Relaxed crystal structures

MgZrF6 (P312), relaxed in r2SCAN:
{"group": "P312", "cell": {"a": 5.49, "c": 4.971}, "sites": [["Zr", "1a", 0, 0, 0], ["Mg", "1e", "2/3", "1/3", 0], ["F", "6l", 0.3368, 0.0557, 0.215]]}
